Relaxed point defects in Ga2Sn2S5 (Pna21)

Each is one defect in a periodic cell, named by the atoms that it adds and removes. Nearby atoms may have rearranged, and its site needn't be the most stable one. Unless it was free, the lattice is the bulk crystal's, which may come from another functional.

Sn in place of one Ga atom (Ga31S80Sn33, charge +1), relaxed in r2SCAN:
144
Lattice="-12.5543 0 10.9732 12.5543 0 10.9732 0 12.656 10.9732" pbc="T T T"
Sn 0.475 0.246 3.432
S -2.189 0.121 3.506
S -2.865 3.19 5.287
Sn -5.985 0.326 5.782
Sn 0.274 2.841 5.793
S -0.08 5.424 6.149
S -3.598 0.052 7.093
S 2.679 3.105 7.075
Ga 3.381 0.93 7.333
Ga -2.888 2.23 7.328
S -7.034 0.926 8.149
S 5.526 0.92 8.163
S -0.742 2.246 8.161
S -0.75 8.57 8.159
Sn 5.786 3.476 8.763
Sn -0.487 6.017 8.766
S -4.079 3.299 8.966
S 2.171 6.199 8.965
S -3.429 0.027 10.781
S 9.152 0.029 10.783
S 2.858 3.144 10.778
S -3.424 6.353 10.773
S 2.865 9.465 10.781
Sn -10.262 0.97 10.983
Ga 2.278 0.984 10.991
Ga -3.986 2.208 10.993
Ga 8.534 2.179 10.984
Ga 2.266 7.305 10.982
Ga -4.003 8.515 10.991
Sn -0.261 3.516 11.272
Sn -6.534 5.993 11.264
Sn 5.991 5.994 11.274
Sn -0.294 9.826 11.282
S 0.067 0.914 11.623
S -6.191 2.243 11.631
S 6.34 2.248 11.637
S 0.062 7.239 11.633
S -2.666 3.226 12.562
S 9.843 3.224 12.58
S 3.587 6.275 12.554
S -2.683 9.547 12.568
Ga 2.89 4.101 12.826
Ga -3.383 5.399 12.823
Ga 9.149 5.415 12.832
Ga -9.664 4.158 12.865
Ga 2.893 10.345 12.851
S -5.532 5.397 13.646
S 0.742 4.087 13.652
S 7.004 5.401 13.651
S 0.749 10.376 13.663
Sn 0.492 0.321 14.231
Sn 6.736 2.847 14.257
Sn -5.8 2.852 14.252
Sn 0.472 6.641 14.252
Sn -5.797 9.17 14.252
Sn 6.776 9.164 14.255
S -8.473 3.034 14.45
S -2.167 0.148 14.451
S 4.087 3.038 14.464
S -2.187 6.457 14.462
S 4.113 9.329 14.482
S -2.868 3.188 16.253
S -9.146 6.3 16.251
S 3.41 6.305 16.265
S -2.865 9.505 16.265
S 3.419 12.621 16.261
Ga -8.561 4.143 16.477
Ga 3.996 4.151 16.482
Ga -2.286 5.349 16.482
Ga 10.267 5.35 16.486
Ga 4.005 10.461 16.49
Ga -2.296 11.661 16.494
Sn -6.007 0.329 16.771
Sn 0.25 2.824 16.754
Sn -6.006 6.659 16.756
Sn 6.548 6.676 16.763
Sn 0.276 9.132 16.761
S -6.358 4.067 17.118
S 6.206 4.081 17.112
S -0.078 5.413 17.12
S -6.35 10.396 17.12
S 6.207 10.399 17.131
S -0.078 11.735 17.113
S -3.585 0.058 18.046
S 2.668 3.1 18.041
S -9.875 9.429 18.036
S -3.606 6.38 18.051
S 8.948 6.392 18.05
S 2.675 9.429 18.05
Ga 3.404 0.944 18.239
Ga -2.908 2.245 18.304
Ga -9.177 7.252 18.299
Ga 3.384 7.257 18.314
Ga -2.9 8.553 18.311
Ga 9.655 8.566 18.305
S -0.76 2.231 19.138
S -7.03 7.239 19.128
S 5.532 7.252 19.137
S -0.749 8.574 19.134
Sn 5.83 3.487 19.715
Sn -0.481 6.022 19.728
Sn -6.759 9.788 19.73
Sn 5.801 9.804 19.748
Sn -0.463 12.358 19.748
S -4.108 3.293 19.945
S 2.174 6.203 19.949
S -4.102 9.615 19.944
S 8.46 9.627 19.946
S 2.184 12.527 19.946
S 2.932 3.248 21.733
S 2.857 9.476 21.74
S -3.415 6.351 21.753
Ga 2.269 7.321 21.963
Ga -3.998 8.51 21.965
Sn -0.262 9.839 22.244
Sn -6.373 12.296 22.203
Sn -0.389 3.565 22.287
Sn 5.991 12.314 22.253
S 0.067 7.252 22.611
S -6.199 8.579 22.617
S 6.348 8.583 22.607
S -0.015 0.936 22.657
S 3.604 6.306 23.537
S -2.664 9.543 23.53
S 3.596 12.598 23.531
S -8.875 12.528 23.6
Ga 2.899 10.42 23.792
Ga -3.351 11.714 23.807
Ga 9.168 11.721 23.804
S 0.735 4.111 24.615
S 0.752 10.422 24.622
S -5.499 11.718 24.625
S 7.021 11.729 24.621
Sn 0.458 6.668 25.23
S -2.197 6.464 25.439
S 4.102 9.356 25.423
S -2.867 9.519 27.225
S 3.42 12.622 27.188
Ga 4.004 10.463 27.44
Ga -2.283 11.678 27.428
Sn 0.268 9.151 27.736
S -0.079 11.747 28.083
Sn -0.613 12.322 30.646
S 2.144 12.466 30.804
